Relaxed structures: amorphous SiO2/HfO2 with an oxide layer of 50% Ti and 50% W

Each slab has the added oxide between SiO2 below and HfO2 above. Learned potentials melted, quenched and relaxed it. DFT then relaxed only its middle, for up to 12 steps.

A slab (Hf24O116Si24Ti4W4), relaxed in r2SCAN:
172
Lattice="10.5 0 0 0 10.5 0 0 0 30" pbc="T T F"
O 0.204 5.249 5.359
O 2.096 7.242 5.492
O 9.776 2.42 5.614
O 10 7.893 5.714
O 7.37 8.236 5.697
O 7.091 1.838 5.759
O 4.869 7.239 5.828
O 8.949 10.359 5.823
Si 0.604 6.722 5.979
Si 8.625 1.405 6.245
Si 10.411 3.842 6.196
Si 3.409 7.758 6.337
Si 8.78 8.806 6.296
O 4.255 3.054 6.364
O 3.461 9.398 6.361
Si 6.324 7.329 6.55
Si 5.748 2.313 6.647
O 7.015 5.874 6.739
O 1.421 3.504 6.779
O 9.135 4.276 7.108
O 5.224 0.851 7.168
Si 2.862 2.906 7.285
Si 3.783 0.12 7.392
O 2.651 1.291 7.355
O 6.499 3.457 7.519
Si 7.624 4.631 7.563
O 0.657 6.54 7.597
O 3.221 7.095 7.815
O 8.755 1.414 7.889
O 8.639 8.682 7.944
O 6.136 8.044 8.013
Si 1.826 6.92 8.638
O 3.176 3.6 8.744
Si 7.291 8.768 8.903
O 3.758 9.966 8.853
O 7.843 4.937 9.127
O 7.026 10.352 9.151
Si 8.089 1.105 9.339
O 1.775 8.281 9.513
O 1.926 5.69 9.695
O 7.451 2.469 9.98
Si 2.617 4.29 10.092
Si 2.887 9.338 10.088
O 7.619 7.851 10.154
O 9.209 0.602 10.388
Si 7.641 4.026 10.437
O 1.6 3.386 10.999
O 3.888 4.428 11.035
O 1.96 10.349 10.95
O 3.991 8.752 11.131
O 6.396 4.7 11.206
O 8.87 4.225 11.495
Si 7.769 7.998 11.742
Si 9.02 0.182 11.954
Si 5.095 4.339 12.073
O 8.894 9.076 12.099
O 6.359 8.473 12.272
O 8.177 6.607 12.383
Si 1.532 0.133 12.488
O 7.657 0.879 12.506
Si 4.87 8.985 12.48
O 5.441 2.834 12.615
Si 1.632 2.97 12.565
O 10.454 0.451 12.654
O 2.28 1.533 12.85
Si 8.899 5.242 12.757
O 4.999 0.05 12.92
O 0.129 3.066 13.231
O 4.702 5.364 13.239
O 10.395 5.642 13.287
Ti 6.098 1.388 13.429
O 2.019 9.457 13.479
O 2.269 4.051 13.652
O 4.308 8.111 13.701
O 8.152 4.662 14.115
Ti 0.615 4.397 14.359
Ti 4.195 6.513 14.571
O 6.278 6.757 14.625
O 7.583 1.742 14.842
O 2.389 7.032 14.773
Si 2.084 8.647 14.893
O 4.8 1.878 15.016
W 7.493 5.952 15.546
O 8.97 6.944 15.531
O 10.119 3.454 15.75
O 0.693 8.91 15.652
O 4.218 4.596 15.8
O 3.171 9.386 15.95
W 8.432 2.806 15.963
W 4.201 2.913 16.341
O 7.253 4.106 16.311
O 4.504 7.25 16.415
O 5.946 9.65 16.775
Hf 10.029 8.063 16.94
O 2.599 2.46 17.105
O 8.779 9.669 17.088
O 6.943 6.352 17.177
W 4.431 8.844 17.218
O 0.733 6.415 17.252
O 8.412 2.013 17.532
O 5.415 2.64 17.59
Hf 7.407 9.597 18.424
O 3.892 10.424 18.421
O 3.114 8.001 18.621
O 3.044 4.497 18.718
O 8.492 7.732 18.713
O 5.748 8.114 18.76
O 0.539 8.438 18.778
O 1.026 1.052 18.934
O 0.636 4.247 18.859
O 8.324 4.539 18.88
Hf 1.807 6.127 18.857
Ti 1.923 2.868 18.965
Hf 7.016 2.878 19.043
O 6.511 0.852 19.062
O 5.832 4.608 19.07
Hf 7.18 6.198 19.262
Hf 2.03 9.777 19.251
O 8.77 9.931 20.021
O 3.375 2.464 20.094
Hf 4.836 0.76 20.276
O 8.678 2.54 20.309
Hf 4.356 4.418 20.337
Hf 9.755 4.433 20.335
Hf 10.011 1.024 20.399
Hf 4.504 7.952 20.427
Hf 9.75 8.03 20.355
O 3.383 6.231 20.488
O 0.645 6.303 20.569
O 8.656 6.243 20.712
O 3.335 9.706 20.747
O 5.844 2.686 20.774
O 0.708 2.768 20.838
O 5.919 6.397 20.861
O 5.889 9.629 20.878
O 0.679 9.744 20.882
O 4.761 0.977 22.476
O 10.013 0.978 22.475
O 4.761 4.477 22.478
O 10.012 4.476 22.472
O 4.762 7.976 22.474
O 10.011 7.983 22.474
O 2.041 0.981 22.669
O 7.291 0.975 22.675
O 2.04 4.48 22.671
O 7.288 4.474 22.671
O 2.039 7.982 22.666
O 7.29 7.978 22.673
Hf 0.926 2.73 22.957
Hf 6.175 2.724 22.961
Hf 0.926 6.232 22.955
Hf 6.176 6.226 22.959
Hf 0.923 9.731 22.955
Hf 6.175 9.727 22.96
Hf 3.509 0.978 24.061
Hf 8.763 0.976 24.063
Hf 3.512 4.479 24.062
Hf 8.763 4.475 24.058
Hf 3.51 7.98 24.058
Hf 8.762 7.979 24.061
O 4.806 2.727 24.434
O 10.057 2.73 24.431
O 4.808 6.231 24.434
O 10.058 6.231 24.428
O 4.8 9.727 24.428
O 10.054 9.731 24.43
O 2.364 2.731 24.486
O 7.616 2.727 24.488
O 2.366 6.232 24.482
O 7.618 6.226 24.483
O 2.359 9.731 24.485
O 7.611 9.727 24.493

A slab (Hf24O116Si24Ti4W4), relaxed in r2SCAN:
172
Lattice="10.5 0 0 0 10.5 0 0 0 30" pbc="T T F"
O 7.592 0.254 5.344
O 5.003 0.852 5.334
O 8.409 8.034 5.349
O 2.281 0.068 5.62
O 10.147 10.115 5.57
O 7.334 5.437 5.721
O 4.732 4.597 5.784
O 6.743 2.852 5.889
Si 8.635 9.6 5.871
Si 6.46 1.243 6.004
Si 3.574 0.929 6.132
O 3.147 2.494 6.087
O 2.041 4.934 6.057
O 9.927 5.965 6.154
Si 8.407 6.592 6.179
Si 6.264 4.363 6.339
Si 3.355 4.049 6.472
Si 0.918 10.482 6.518
Si 0.693 5.272 6.925
O 0.814 1.424 7.241
O 8.428 9.501 7.48
O 3.861 0.274 7.608
O 6.341 0.931 7.596
O 0.218 3.897 7.59
O 7.872 6.981 7.671
O 0.94 9.397 7.722
O 5.873 8.886 7.787
O 6.105 4.55 7.971
O 3.555 4.084 8.098
O 1.153 6.205 8.153
Si 7.405 8.448 8.176
Si 5.293 10.36 8.249
Si 0.314 2.493 8.331
O 9.287 2.164 8.724
Si 4.897 4.13 9.011
Si 0.621 9.445 9.315
Si 1.205 6.674 9.65
O 1.212 2.501 9.708
O 5.248 0.127 9.812
O 5.34 2.764 9.762
O 0.254 7.96 9.817
O 7.538 8.496 9.807
O 9.87 10.363 9.755
O 2.747 7.049 9.946
Si 9.068 1.247 10.044
O 1.997 9.888 10.055
O 4.585 5.157 10.233
O 7.511 1.2 10.314
Si 5.937 1.449 10.478
O 5.257 7.62 10.528
O 0.655 5.513 10.598
Si 4.057 6.595 10.763
Si 6.684 8.072 11.132
O 9.793 1.896 11.342
Si 0.871 2.274 11.311
Si 2.342 10.075 11.625
O 1.763 1.07 11.932
O 7.379 6.817 11.903
O 5.596 1.333 12.046
O 3.884 9.878 12.003
Si 0.432 5.103 12.137
O 1.061 3.606 12.228
O 6.441 9.284 12.191
O 3.594 6.72 12.329
O 1.633 8.778 12.418
O 9.362 5.132 12.473
Si 5.289 10.346 12.692
Si 7.96 5.761 12.987
O 1.169 6.204 13.087
Si 2.304 7.372 13.068
O 6.971 4.57 13.412
O 8.196 2.07 14.055
O 5.202 0.029 14.278
O 2.644 0.227 14.26
O 8.326 6.646 14.345
O 10.429 10.309 14.392
O 2.61 7.98 14.54
Ti 6.886 3.143 14.636
O 5.123 2.675 14.729
W 1.5 9.54 14.914
Ti 4.047 1.302 15.263
Hf 8.8 0.67 15.377
O 0.258 7.93 15.382
W 9.543 6.698 15.735
O 2.564 2.191 15.883
O 10.309 5.176 15.936
O 7.323 4.356 16.119
O 7.677 9.735 16.076
O 7.132 1.712 16.286
O 6.005 6.71 16.637
O 1.63 10.086 16.569
O 4.514 0.479 16.918
Ti 6.407 0.248 16.964
O 9.882 1.042 16.995
Hf 1.342 1.662 17.311
O 8.899 7.199 17.318
W 6.402 5.24 17.391
O 4.963 4.068 17.549
O 2.543 3.387 18.526
O 6.412 0.662 18.732
O 2.253 0.88 18.816
O 7.718 5.294 18.759
O 0.177 2.417 18.912
O 5.362 8.867 19
O 0.143 9.37 18.982
O 10.395 5.78 19.149
O 5.287 5.891 19.097
O 8.197 9.304 19.093
Hf 4.216 0.182 19.187
O 2.954 5.827 19.212
O 2.99 8.948 19.195
Hf 9.324 0.574 19.329
O 8.161 2.372 19.307
W 4.022 4.11 19.276
Hf 9.51 7.716 19.283
O 4.547 2.248 19.49
Hf 9.444 3.999 19.534
Ti 4.179 7.483 19.702
Hf 6.508 2.01 20.502
Hf 1.653 2.195 20.486
Hf 6.744 9.229 20.527
Hf 1.523 9.39 20.525
O 5.666 3.986 20.558
Hf 1.434 5.816 20.594
Hf 6.745 5.743 20.653
O 0.287 0.653 20.767
O 8.151 7.387 20.841
O 0.44 7.61 20.775
O 5.452 0.277 20.924
O 0.485 3.959 20.859
O 8.058 0.463 21.008
O 3.035 3.963 20.989
O 5.567 7.465 21.005
O 2.894 0.488 21.053
O 8.241 4.277 21.093
O 2.92 7.438 21.103
O 1.759 2.24 22.681
O 7.007 2.243 22.692
O 1.756 5.744 22.685
O 7.003 5.746 22.698
O 1.754 9.235 22.681
O 7.002 9.239 22.694
O 4.287 2.239 22.882
O 9.534 2.241 22.886
O 4.286 5.739 22.879
O 9.532 5.741 22.886
O 4.283 9.237 22.887
O 9.53 9.237 22.89
Hf 3.174 0.488 23.164
Hf 8.422 0.489 23.176
Hf 3.172 3.989 23.164
Hf 8.42 3.99 23.179
Hf 3.169 7.487 23.167
Hf 8.416 7.489 23.18
Hf 0.512 2.237 24.269
Hf 5.757 2.238 24.276
Hf 0.507 5.738 24.272
Hf 5.751 5.738 24.279
Hf 0.51 9.235 24.271
Hf 5.755 9.237 24.279
O 1.805 0.485 24.635
O 7.052 0.491 24.647
O 1.805 3.984 24.638
O 1.805 7.491 24.645
O 4.61 0.49 24.698
O 9.865 0.489 24.698
O 4.609 3.991 24.695
O 7.052 3.986 24.653
O 9.864 3.991 24.7
O 4.608 7.485 24.698
O 7.052 7.493 24.659
O 9.863 7.486 24.703

A slab (Hf24O116Si24Ti4W4), relaxed in r2SCAN:
172
Lattice="10.5 0 0 0 10.5 0 0 0 30" pbc="T T F"
O 1.678 7.81 5.272
O 2.26 10.498 5.505
O 1.025 2.388 5.714
O 9.948 6.637 5.737
O 1.518 5.007 5.77
O 4.038 8.484 5.924
O 7.526 5.428 6.043
Si 2.509 8.99 6.03
Si 1.042 6.544 6.053
Si 2.102 1.363 6.38
O 3.497 2.172 6.37
O 5.747 3.474 6.444
O 5.216 6.1 6.404
O 5.687 0.768 6.53
Si 0.705 3.779 6.489
O 9.637 4.157 6.463
Si 9.001 5.64 6.591
Si 6.244 4.941 6.89
Si 4.938 7.596 6.932
Si 4.978 2.168 6.984
O 6.199 8.6 7.205
O 2.074 9.091 7.582
O 1.365 6.654 7.652
Si 6.011 10.142 7.671
O 1.629 1.094 7.928
O 0.963 3.523 8.091
O 8.922 6.267 8.083
O 7.383 0.137 8.339
O 4.189 7.248 8.3
O 9.574 1.588 8.388
O 6.573 4.87 8.497
O 4.911 2.234 8.627
Si 1.471 7.997 8.578
Si 0.591 2.062 8.732
O 4.709 10.22 8.697
O 10.448 8.305 9.005
Si 8.236 1.189 9.207
Si 9.385 7.142 9.41
O 7.516 2.58 9.517
Si 4.529 1.013 9.682
Si 6.806 3.98 9.831
Si 3.704 6.994 9.787
O 3.511 5.405 9.931
O 2.295 7.769 9.927
O 3.06 1.006 10.349
O 0.846 2.077 10.302
O 8.415 8.115 10.331
O 8.566 0.323 10.547
O 10 6.056 10.488
O 5.457 3.758 10.652
O 7.761 4.84 10.806
O 5.54 1.05 10.948
O 4.696 7.497 10.93
Si 4.097 4.465 11.101
Si 2.171 2.029 11.261
Si 8.844 9.402 11.273
O 2.947 3.417 11.381
Si 9.186 5.076 11.478
O 9.923 3.689 11.845
O 10.288 9.554 12.039
O 4.463 5.323 12.416
Si 4.872 6.883 12.431
Si 5.27 0.828 12.55
O 1.345 2.024 12.711
O 8.003 9.258 12.694
O 5.481 9.74 12.749
O 6.433 7.203 12.756
O 3.715 1.204 12.89
Si 10.362 2.662 13.042
O 8.92 5.784 12.969
O 9.304 1.468 13.296
Si 6.593 8.719 13.305
O 6.297 1.63 13.505
O 4.017 7.625 13.534
Ti 9.916 10.184 13.769
O 7.753 3.546 14.396
O 10.383 3.563 14.412
O 0.938 0.22 14.462
Ti 2.662 1.076 14.46
W 8.963 4.886 14.576
O 8.115 0.023 14.924
O 6.302 8.642 14.91
O 9.857 8.566 14.887
W 7.447 1.692 15.116
O 1.982 7.963 15.073
O 0.163 5.844 15.249
O 2.915 2.741 15.307
O 3.548 10.317 15.261
Hf 4.055 8.259 15.387
O 8.086 5.78 15.743
W 0.448 7.506 15.826
O 6.115 1.116 16.192
O 4.469 6.537 16.318
O 8.48 2.167 16.506
Hf 6.935 9.556 16.672
Ti 2.482 3.267 16.98
O 9.493 7.405 17.231
O 4.989 8.841 17.195
O 1.529 1.861 17.305
O 8.7 10.104 17.287
O 1.499 7.495 17.42
Hf 5.306 6.95 18.042
O 7.192 7.948 18.068
O 3.926 3.073 18.168
O 1.501 4.603 18.158
O 9.367 4.901 18.213
O 6.64 0.036 18.56
Hf 8.658 1.043 18.583
W 8.726 6.532 18.604
O 6.923 5.645 18.706
O 3.668 5.924 18.842
Ti 1.892 6.426 18.832
O 3.41 0.417 18.877
O 0.076 10.214 18.877
Hf 5.206 1.511 18.977
O 7.138 2.503 19.005
Hf 1.429 1.218 19.196
O 10.094 2.348 19.305
O 10.497 6.675 19.497
O 5.139 8.126 19.835
Hf 0.118 4.212 19.89
O 2.049 8.036 19.933
Hf 3.526 4.158 20.085
O 8.621 7.909 20.097
Hf 6.953 9.177 20.077
O 1.894 2.853 20.243
Hf 6.847 4.138 20.167
Hf 0.11 8.791 20.21
Hf 3.571 9.374 20.185
O 5.08 2.803 20.434
O 8.513 0.046 20.488
O 5.287 0.083 20.637
O 8.71 4.994 20.607
O 1.805 5.339 20.619
O 5.243 5.254 20.688
O 1.723 10.375 20.734
O 3.482 4.069 22.269
O 6.984 4.069 22.27
O 10.485 4.07 22.272
O 3.484 9.319 22.258
O 6.981 9.321 22.259
O 10.484 9.324 22.257
O 3.483 1.345 22.453
O 6.983 1.345 22.456
O 10.483 1.35 22.454
O 3.484 6.593 22.464
O 6.985 6.593 22.462
O 10.484 6.595 22.452
Hf 1.733 0.23 22.74
Hf 5.232 0.229 22.738
Hf 8.733 0.232 22.739
Hf 1.733 5.478 22.753
Hf 5.234 5.479 22.754
Hf 8.734 5.478 22.754
Hf 3.483 2.811 23.849
Hf 3.484 8.067 23.845
Hf 6.985 8.068 23.845
Hf 10.484 8.066 23.839
Hf 6.983 2.811 23.851
Hf 10.484 2.812 23.852
O 1.735 4.104 24.225
O 5.232 4.104 24.223
O 8.732 4.104 24.227
O 1.732 9.357 24.211
O 5.231 9.358 24.212
O 8.73 9.357 24.208
O 1.733 1.662 24.271
O 5.232 1.662 24.269
O 8.733 1.662 24.273
O 1.729 6.917 24.274
O 5.234 6.917 24.277
O 8.737 6.918 24.274

A slab (Hf24O116Si24Ti4W4), relaxed in r2SCAN:
172
Lattice="10.5 0 0 0 10.5 0 0 0 30" pbc="T T F"
O 0.426 2.668 5.227
O 3.056 2.138 5.349
O 5.72 2.302 5.292
O 8.345 2.953 5.379
O 6.562 4.777 5.857
Si 6.883 3.196 5.987
Si 4.426 1.811 6.14
Si 9.728 3.36 6.087
Si 1.737 2.535 6.182
O 10.031 4.957 6.212
O 4.343 6.039 6.182
O 3.531 8.483 6.26
O 1.696 6.511 6.361
O 4.562 0.267 6.516
Si 3.181 6.99 6.762
Si 5.746 5.693 6.906
O 1.871 3.975 6.951
Si 0.891 5.282 7.052
O 1.403 1.349 7.259
O 6.633 6.939 7.394
Si 4.098 9.515 7.383
O 4.299 2.592 7.563
O 6.863 2.815 7.582
O 9.836 2.84 7.641
O 9.449 0.381 8.116
Si 0.095 1.511 8.214
O 5.412 4.876 8.268
O 5.341 8.984 8.272
Si 5.512 3.273 8.382
O 3.284 7.019 8.396
O 7.892 8.933 8.444
O 2.936 9.624 8.534
O 0.522 5.616 8.591
Si 6.588 8.017 8.598
Si 8.472 10.216 9.204
Si 2.716 8.236 9.326
O 1.147 7.938 9.56
O 7.17 0.577 9.673
O 0.475 1.447 9.804
O 5.59 2.762 9.877
Si 0.541 6.484 9.933
O 6.432 7.546 10.147
O 9.547 6.705 10.471
O 9.423 9.93 10.498
Si 6.494 1.672 10.652
O 3.424 8.355 10.768
Si 0.154 0.375 11.003
O 2.37 2.697 11.217
O 1.397 5.851 11.205
O 7.742 2.446 11.32
O 1.457 10.018 11.436
O 5.448 1.097 11.723
Si 6.447 7.801 11.756
O 8.485 4.892 11.921
Si 9.031 6.398 11.975
Si 2.62 9.049 12.004
O 7.904 7.456 12.346
O 6.16 9.274 12.304
O 10.125 1.077 12.355
O 3.88 4.618 12.392
Si 7.812 3.555 12.485
O 5.405 6.802 12.482
W 2.583 3.372 12.75
Si 1.302 6.38 12.779
Si 5.204 10.461 12.841
O 1.998 7.84 12.888
O 3.666 9.91 12.864
O 6.321 3.871 12.988
O 10.217 6.554 13.065
Ti 5.279 5.293 13.413
O 0.899 2.987 13.542
Si 10.09 2.061 13.614
O 8.745 2.945 13.65
O 3.533 2.187 13.701
O 1.887 5.236 13.786
O 5.508 0.534 14.321
O 6.608 5.581 14.936
O 10.086 1.267 15.011
O 4.186 5.128 15.072
Hf 4.247 1.527 15.546
O 2.301 7.607 15.582
Ti 2.353 4.716 15.808
O 0.057 9.395 15.866
O 3.076 10.369 15.871
O 5.811 2.924 16.096
O 0.445 4.013 16.109
Ti 5.656 4.859 16.149
O 3.005 3.103 16.165
W 1.854 9.088 16.301
Si 10.155 0.431 16.362
O 8.339 3.093 16.508
Ti 7.028 1.718 16.963
O 8.691 0.528 17.13
O 5.494 0.712 17.161
O 0.96 0.819 17.26
W 9.694 3.932 17.325
O 2.178 5.581 17.329
O 8.912 5.543 17.425
O 5.381 5.894 17.656
O 1.85 8.827 18.049
O 9.776 2.505 18.654
O 7.029 2.036 18.772
O 3.52 1.825 18.972
O 0.149 4.652 19.01
Hf 1.93 0.452 19.069
O 3.737 9.867 19.109
O 6.974 4.696 19.199
O 3.723 7.039 19.194
O 0.021 7.119 19.151
O 6.964 7.141 19.206
O 7.057 10.024 19.188
Hf 5.253 0.681 19.307
O 3.774 4.64 19.331
Hf 1.837 5.99 19.299
O 10.451 10.157 19.31
Hf 8.743 0.69 19.393
W 5.314 5.986 19.502
Hf 8.735 6.088 19.454
O 1.536 2.082 20.403
Hf 3.394 3.156 20.545
Hf 7.021 3.329 20.633
Hf 10.466 3.326 20.575
Hf 0.088 8.577 20.604
Hf 3.56 8.55 20.635
O 5.297 2.225 20.729
Hf 7.056 8.635 20.658
O 1.84 7.427 20.823
O 8.718 2.142 20.863
O 5.325 7.378 20.908
O 8.795 7.515 20.9
O 1.75 4.625 20.995
O 8.832 4.735 21.022
O 1.887 9.94 20.979
O 5.458 4.839 21.09
O 5.31 9.957 21.08
O 8.739 9.978 21.105
O 0.051 3.569 22.733
O 3.554 3.569 22.73
O 7.061 3.567 22.733
O 0.051 8.82 22.722
O 3.552 8.821 22.723
O 7.056 8.816 22.725
O 0.051 0.847 22.917
O 3.555 0.847 22.919
O 7.054 0.844 22.914
O 0.049 6.095 22.925
O 3.551 6.094 22.926
O 7.054 6.093 22.925
Hf 1.799 4.98 23.215
Hf 5.302 4.982 23.217
Hf 8.801 4.976 23.22
Hf 1.801 10.233 23.203
Hf 5.303 10.23 23.206
Hf 8.802 10.227 23.203
Hf 0.051 2.312 24.312
Hf 3.554 2.316 24.312
Hf 7.055 2.309 24.312
Hf 0.05 7.568 24.309
Hf 3.55 7.569 24.309
Hf 7.052 7.566 24.311
O 1.802 1.166 24.731
O 5.306 1.165 24.735
O 8.8 1.161 24.733
O 1.804 3.607 24.687
O 5.301 3.608 24.686
O 8.803 3.604 24.695
O 1.799 6.419 24.739
O 5.301 6.421 24.739
O 8.8 6.417 24.742
O 1.798 8.86 24.675
O 5.298 8.862 24.681
O 8.802 8.859 24.681

A slab (Hf24O116Si24Ti4W4), relaxed in r2SCAN:
172
Lattice="10.5 0 0 0 10.5 0 0 0 30" pbc="T T F"
O 8.34 2.939 5.115
O 9.342 5.638 5.355
O 2.795 9.296 5.546
O 4.373 0.968 5.703
O 0.444 3.66 5.713
O 0.24 7.899 5.679
Si 9.357 4.074 5.801
O 2.63 5.498 5.82
O 7.881 7.636 6.076
O 5.598 9.187 6.126
O 5.832 3.13 6.244
Si 9.432 7.019 6.222
O 2.979 3.093 6.32
Si 4.148 9.952 6.251
Si 1.805 4.212 6.445
O 5.072 6.774 6.413
Si 1.552 8.604 6.418
Si 7.42 2.819 6.524
Si 4.413 2.364 6.552
Si 6.339 7.835 6.69
Si 3.541 6.37 6.868
O 8.438 3.956 7.199
O 2.469 7.542 7.283
O 0.802 9.751 7.282
O 7.462 1.465 7.457
O 9.897 6.681 7.763
O 3.784 10.035 7.843
O 1.189 4.68 7.902
O 4.423 2.023 8.14
O 3.766 5.393 8.143
O 6.7 7.83 8.267
Si 0.62 0.262 8.521
O 9.77 1.144 8.508
O 1.883 1.278 8.522
Si 3.447 0.871 8.705
Si 0.252 5.694 8.763
Si 8.202 1.289 8.911
O 7.774 10.249 9.311
O 9.646 4.853 9.568
Si 3.025 5.527 9.635
O 1.534 6.3 9.647
Si 6.964 8.843 9.598
O 6.891 4.991 9.733
O 8.041 2.592 9.829
O 0.617 9.839 9.864
Si 8.263 4.195 10.079
O 3.633 0.671 10.265
O 4.365 6.152 10.386
O 5.654 9.421 10.391
O 2.735 4.163 10.489
Si 5.678 5.258 10.819
O 7.692 7.93 10.766
O 5.16 3.785 11.266
Si 0.504 9.765 11.474
O 8.487 4.299 11.69
Si 3.207 0.732 11.814
Si 3.614 3.72 11.808
O 9.658 0.042 11.934
O 0.445 8.22 11.952
Si 5.782 9.881 11.971
O 1.802 0.002 12.111
O 6.338 6.035 12.058
O 7.044 0.398 12.193
Si 7.106 7.432 12.246
O 3.184 2.257 12.293
O 4.423 10.486 12.564
O 6.063 8.535 12.799
Si 8.489 0.573 12.914
O 0.678 3.292 12.856
O 3.589 4.751 13.037
O 10.235 5.79 13.049
W 9.582 3.824 13.101
Si 0.669 7.134 13.129
O 8.74 2.163 13.203
O 2.197 6.785 13.372
O 8.174 7.284 13.42
O 8.564 10.332 14.34
O 0.015 7.747 14.536
W 3.348 5.726 14.661
O 9.094 4.424 14.757
Ti 8.973 6.338 14.768
O 4.832 6.678 15.026
O 3.467 4.313 15.624
O 7.382 6.178 15.784
O 2.187 6.552 15.924
Ti 8.289 10.098 16.115
O 6.945 8.926 16.257
Hf 0.789 7.758 16.43
Ti 5.99 7.383 16.476
O 9.659 6.556 16.582
O 7.861 1.163 16.844
O 1.948 9.439 17.029
O 9.835 9.464 16.963
O 4.375 8.246 17.288
O 9.1 3.971 17.654
Hf 8.138 5.693 17.726
O 4.346 0.556 17.803
O 6.541 4.177 18.053
O 6.415 6.769 18.068
W 3.517 9.564 18.103
Hf 7.878 2.605 18.157
O 0.592 7.685 18.511
Ti 0.312 9.611 18.604
O 0.436 1.055 18.845
O 2.063 9.639 19.441
Hf 5.222 4.16 19.613
O 7.046 10.012 19.647
O 8.733 6.175 19.687
O 6.535 2.322 19.761
O 4.086 5.726 19.808
O 8.995 2.382 19.918
O 4.026 2.522 19.883
O 4.34 9.439 19.874
O 9.761 9.456 20.057
Hf 5.54 0.622 20.234
Hf 0.091 7 20.342
W 0.102 1.48 20.557
O 1.248 5.495 20.596
O 1 2.984 20.844
O 6.53 4.463 21.136
Hf 7.958 9.47 21.306
Hf 2.958 6.095 21.397
O 1.599 7.87 21.367
Hf 2.888 9.364 21.412
O 1.496 0.617 21.453
Hf 2.88 2.435 21.496
Hf 7.741 2.705 21.531
Hf 7.761 6.128 21.517
O 6.844 7.843 21.46
O 6.767 0.746 21.823
O 4.042 0.733 21.878
O 9.347 0.92 21.898
O 9.34 7.565 21.914
O 3.736 4.206 21.982
O 8.971 4.25 21.996
O 4.02 7.782 22.004
O 2.807 2.501 23.6
O 8.059 2.5 23.59
O 2.808 5.999 23.601
O 8.06 6 23.59
O 2.807 9.502 23.601
O 8.058 9.501 23.591
O 0.086 2.497 23.79
O 5.333 2.496 23.795
O 0.087 5.998 23.788
O 5.333 5.995 23.794
O 0.085 9.496 23.792
O 5.333 9.496 23.795
Hf 4.22 0.747 24.087
Hf 9.472 0.747 24.075
Hf 4.22 4.246 24.087
Hf 9.472 4.247 24.075
Hf 4.221 7.746 24.085
Hf 9.473 7.746 24.075
Hf 1.555 2.496 25.183
Hf 6.809 2.495 25.177
Hf 1.555 5.996 25.182
Hf 6.809 5.995 25.176
Hf 1.555 9.495 25.183
Hf 6.809 9.495 25.177
O 8.102 0.749 25.547
O 8.102 4.248 25.545
O 8.101 7.747 25.545
O 0.409 0.746 25.603
O 2.849 0.749 25.559
O 5.662 0.745 25.608
O 0.408 4.247 25.604
O 2.849 4.246 25.558
O 5.662 4.246 25.608
O 0.408 7.745 25.605
O 2.85 7.748 25.557
O 5.662 7.745 25.608
